Relaxed surfaces of SSb4Se5 (R-3m)

Miller indices refer to the conventional cell with roughly a = 4.0 Å, c = 57.0 Å. A slab's termination, or an adsorbate's site, needn't be the most stable one. Unless it was free, the lattice is the bulk crystal's, which may come from another functional.

A (0001) slab (1 S, 4 Sb and 5 Se atoms), relaxed in r2SCAN+rVV10 with the first 4 atoms held:
10
Lattice="4.0069 0 0 -2.0034 3.4701 0 0 0 30.6152" pbc="T T F"
Sb 0 0 12.193
Se 0 2.313 13.748
Se 2.003 1.157 16.591
Sb 0 0 18.145
Se 0 0 7.15
Sb 0 2.313 8.695
S 2.003 1.157 10.451
Se 0 2.313 20.027
Sb 2.003 1.157 21.916
Se 0 0 23.464

A (1 0 -1 10) slab (4 S, 16 Sb and 20 Se atoms), relaxed in r2SCAN+rVV10 with the first 20 atoms held:
40
Lattice="4.0069 0 0 0 22.3964 0 0 0 23.7436" pbc="T T F"
Se 2.003 9.412 10.111
Se 0 20.491 10.183
Sb 0 11.34 10.299
Sb 2.003 0.023 10.371
Se 0 2.237 10.386
Sb 2.003 4.452 10.401
S 2.003 13.436 10.386
Sb 0 15.531 10.473
Se 0 6.38 10.589
Se 2.003 17.459 10.661
Se 0 11.204 13.083
Se 2.003 22.284 13.154
Sb 0 1.815 13.342
Sb 2.003 13.132 13.271
Se 2.003 4.03 13.358
Sb 0 6.244 13.373
S 0 15.228 13.358
Sb 2.003 17.323 13.445
Se 2.003 8.172 13.561
Se 0 19.252 13.632
Se 0 7.561 7.29
Sb 2.003 9.281 7.424
Se 2.003 18.59 7.354
Se 2.003 0.418 7.502
Sb 0 20.306 7.489
S 0 11.719 7.629
Sb 0 2.367 7.662
Se 2.003 4.466 7.823
Sb 2.003 13.541 7.757
Se 0 15.602 7.888
Se 0 1.801 15.921
Se 2.003 13.062 15.856
Sb 0 15.122 15.986
Sb 2.003 3.9 16.082
S 2.003 16.944 16.114
Se 0 5.849 16.242
Sb 2.003 8.358 16.255
Sb 0 19.382 16.32
Se 0 10.073 16.389
Se 2.003 21.102 16.454

A (10-14) slab (4 S, 16 Sb and 20 Se atoms), relaxed in r2SCAN+rVV10 with the first 16 atoms held:
40
Lattice="4.0069 0 0 0 19.7284 0 0 0 27.3479" pbc="T T F"
Sb 0 6.944 11.306
Sb 0 16.943 11.273
Se 2.003 9.05 11.987
S 2.003 18.915 11.987
Sb 0 1.158 12.701
Sb 0 11.157 12.669
Se 2.003 12.939 13.429
Se 2.003 2.94 13.461
Se 0 5.975 13.919
Se 0 15.974 13.887
Sb 2.003 17.757 14.646
Sb 2.003 7.757 14.679
S 0 0 15.361
Se 0 9.864 15.361
Sb 2.003 11.971 16.042
Sb 2.003 1.972 16.075
Se 0 14.171 7.343
Se 0 4.077 7.377
Sb 2.003 15.782 7.949
Sb 2.003 5.693 7.974
Se 0 8.147 8.683
S 0 18.095 8.835
Sb 2.003 9.974 9.427
Sb 2.003 0.072 9.513
Se 0 11.935 10.221
Se 0 2.005 10.277
Se 2.003 5.131 10.596
Se 2.003 15.141 10.55
Se 0 3.774 16.798
Se 0 13.784 16.752
Se 2.003 6.98 17.127
Se 2.003 16.909 17.071
Sb 0 18.843 17.835
Sb 0 8.94 17.921
S 2.003 0.82 18.513
Se 2.003 10.768 18.665
Sb 0 3.133 19.398
Sb 0 13.222 19.374
Se 2.003 4.744 20.005
Se 2.003 14.838 19.971
